Relaxed structures: P42/nmc HfO2(001) on Ibam Ba2ZnBi2(010)

4 cells of HfO2(001) on 1 of Ba2ZnBi2(010), with [010] along [001]; the film is strained by +2.5% and −0.5% in the plane and −0.2% along its normal. The learned potential PET-MAD placed the film on the substrate, for up to three pairs of terminations. DFT then relaxed up to 6 Å on each side of the interface, with the rest of the substrate held and the rest of the film rigid, and the same atoms of each slab alone.

The interface (16 Ba, 16 Bi, 28 Hf, 56 O and 8 Zn atoms), relaxed in r2SCAN+rVV10:
124
Lattice="7.094 0 0 0 7.3039 0 0 0 60.48" pbc="T T F"
Ba 0.004 1.566 7.569
Ba 3.545 5.75 7.567
Bi 3.55 2.147 7.822
Bi 7.093 5.175 7.823
Zn 1.774 3.661 9.48
Zn 5.32 3.657 9.477
Bi 0.003 2.123 11.075
Bi 3.547 5.183 11.076
Ba 3.547 1.513 11.43
Ba 0 5.791 11.43
Ba 0 2.139 14.728
Ba 3.547 5.165 14.728
Bi 3.547 1.528 15.053
Bi 0 5.776 15.053
Zn 1.774 0 16.676
Zn 5.321 0 16.676
Bi 0 1.528 18.299
Bi 3.547 5.776 18.299
Ba 3.547 2.139 18.624
Ba 0 5.165 18.624
Ba 0 1.513 21.922
Ba 3.547 5.791 21.922
Bi 3.547 2.124 22.246
Bi 0 5.179 22.246
Zn 1.774 3.652 23.869
Zn 5.321 3.652 23.869
Bi 0 2.124 25.493
Bi 3.547 5.179 25.493
Ba 3.547 1.513 25.817
Ba 0 5.791 25.817
Ba 7.081 2.125 29.125
Ba 3.535 5.125 29.124
Bi 3.533 1.467 29.449
Bi 7.08 5.779 29.448
Zn 1.759 7.27 31.078
Zn 5.308 7.272 31.079
Bi 7.078 1.643 32.614
Bi 3.53 5.599 32.619
Ba 3.533 2.004 33.043
Ba 7.081 5.222 33.045
O 3.579 0.249 35.405
O 3.541 3.474 35.355
O 0.021 3.757 35.395
O 7.084 6.979 35.355
Hf 7.083 1.7 35.837
Hf 3.546 5.529 35.847
Hf 3.557 1.872 36.578
Hf 0.014 5.414 36.573
O 1.541 1.669 37.077
O 5.563 1.749 37.126
O 5.089 5.327 37.088
O 2.02 5.409 37.127
O 3.567 0.372 38.136
O 3.523 3.364 38.133
O 7.068 7.007 38.107
O 0.023 4.004 38.157
Hf 1.699 0.384 38.934
Hf 5.372 0.409 39.05
Hf 5.25 4.04 38.953
Hf 1.828 4.063 39.069
O 1.767 2.156 39.944
O 5.316 5.811 39.947
O 5.502 2.266 39.953
O 1.956 5.92 39.954
O 0.038 0.384 40.566
O 3.794 0.431 40.648
O 3.585 4.038 40.573
O 0.245 4.084 40.652
Hf 0.117 2.234 41.575
Hf 3.664 2.234 41.575
Hf 0.117 5.886 41.575
Hf 3.664 5.886 41.575
O 1.891 2.233 42.621
O 5.438 2.233 42.621
O 1.891 5.885 42.621
O 5.438 5.885 42.621
O 0.118 0.408 43.121
O 3.665 0.408 43.121
O 0.118 4.06 43.121
O 3.665 4.06 43.121
Hf 1.891 0.406 44.168
Hf 5.438 0.406 44.168
Hf 1.891 4.058 44.168
Hf 5.438 4.058 44.168
O 1.892 2.233 45.18
O 5.439 2.233 45.18
O 1.892 5.885 45.18
O 5.439 5.885 45.18
O 0.117 0.408 45.705
O 3.664 0.408 45.705
O 0.117 4.06 45.705
O 3.664 4.06 45.705
Hf 0.117 2.234 46.716
Hf 3.664 2.234 46.716
Hf 0.117 5.886 46.716
Hf 3.664 5.886 46.716
O 1.891 2.238 47.734
O 5.438 2.238 47.734
O 1.891 5.89 47.734
O 5.438 5.89 47.734
O 0.117 0.408 48.339
O 3.664 0.408 48.339
O 0.117 4.06 48.339
O 3.664 4.06 48.339
Hf 1.888 0.399 49.345
Hf 5.435 0.399 49.345
Hf 1.888 4.051 49.345
Hf 5.435 4.051 49.345
O 1.907 2.226 50.284
O 5.454 2.226 50.284
O 1.907 5.878 50.284
O 5.454 5.878 50.284
O 0.141 0.397 51.042
O 3.688 0.397 51.042
O 0.141 4.049 51.042
O 3.688 4.049 51.042
Hf 0.139 2.224 51.934
Hf 3.686 2.224 51.934
Hf 0.139 5.876 51.934
Hf 3.686 5.876 51.934
O 1.913 2.226 52.888
O 5.46 2.226 52.888
O 1.913 5.878 52.888
O 5.46 5.878 52.888

The strained slab of P42/nmc HfO2(001) alone (28 Hf and 56 O atoms), relaxed in r2SCAN+rVV10:
84
Lattice="7.094 0 0 0 7.3039 0 0 0 30.72" pbc="T T F"
O 0.069 1.269 6.64
O 0.069 4.921 6.64
O 3.615 0.474 6.657
O 3.616 4.125 6.656
Hf 0.07 3.132 7.508
Hf 0.07 6.784 7.509
Hf 3.617 2.246 7.551
Hf 3.617 5.897 7.551
O 1.852 2.751 8.424
O 5.383 2.752 8.423
O 1.852 6.403 8.424
O 5.382 6.404 8.423
O 0.071 0.657 9.299
O 3.618 0.949 9.317
O 0.071 4.31 9.299
O 3.618 4.6 9.316
Hf 1.858 0.39 10.238
Hf 5.377 0.39 10.237
Hf 1.859 4.042 10.237
Hf 5.377 4.042 10.237
O 1.839 2.239 11.199
O 5.402 2.239 11.199
O 1.84 5.891 11.199
O 5.402 5.891 11.198
O 0.076 0.393 11.807
O 3.622 0.378 11.793
O 0.076 4.045 11.807
O 3.623 4.03 11.793
Hf 0.081 2.214 12.785
Hf 3.628 2.214 12.785
Hf 0.081 5.866 12.785
Hf 3.628 5.866 12.785
O 1.854 2.213 13.831
O 5.401 2.213 13.831
O 1.854 5.865 13.831
O 5.401 5.865 13.831
O 0.081 0.388 14.331
O 3.628 0.388 14.331
O 0.081 4.04 14.331
O 3.628 4.04 14.331
Hf 1.854 0.387 15.377
Hf 5.401 0.387 15.377
Hf 1.854 4.038 15.377
Hf 5.401 4.038 15.377
O 1.855 2.213 16.39
O 5.402 2.213 16.39
O 1.855 5.865 16.39
O 5.402 5.865 16.39
O 0.08 0.388 16.915
O 3.627 0.388 16.915
O 0.08 4.04 16.915
O 3.627 4.04 16.915
Hf 0.081 2.214 17.926
Hf 3.628 2.214 17.926
Hf 0.081 5.866 17.926
Hf 3.628 5.866 17.926
O 1.854 2.218 18.944
O 5.401 2.218 18.944
O 1.854 5.87 18.944
O 5.401 5.87 18.944
O 0.08 0.388 19.548
O 3.627 0.388 19.548
O 0.08 4.04 19.548
O 3.627 4.04 19.548
Hf 1.851 0.378 20.555
Hf 5.398 0.378 20.555
Hf 1.851 4.03 20.555
Hf 5.398 4.03 20.555
O 1.87 2.206 21.494
O 5.417 2.206 21.494
O 1.87 5.858 21.494
O 5.417 5.858 21.494
O 0.104 0.378 22.251
O 3.651 0.378 22.251
O 0.104 4.029 22.251
O 3.651 4.029 22.251
Hf 0.102 2.204 23.143
Hf 3.649 2.204 23.143
Hf 0.102 5.856 23.143
Hf 3.649 5.856 23.143
O 1.876 2.206 24.098
O 5.423 2.206 24.098
O 1.876 5.858 24.098
O 5.423 5.858 24.098
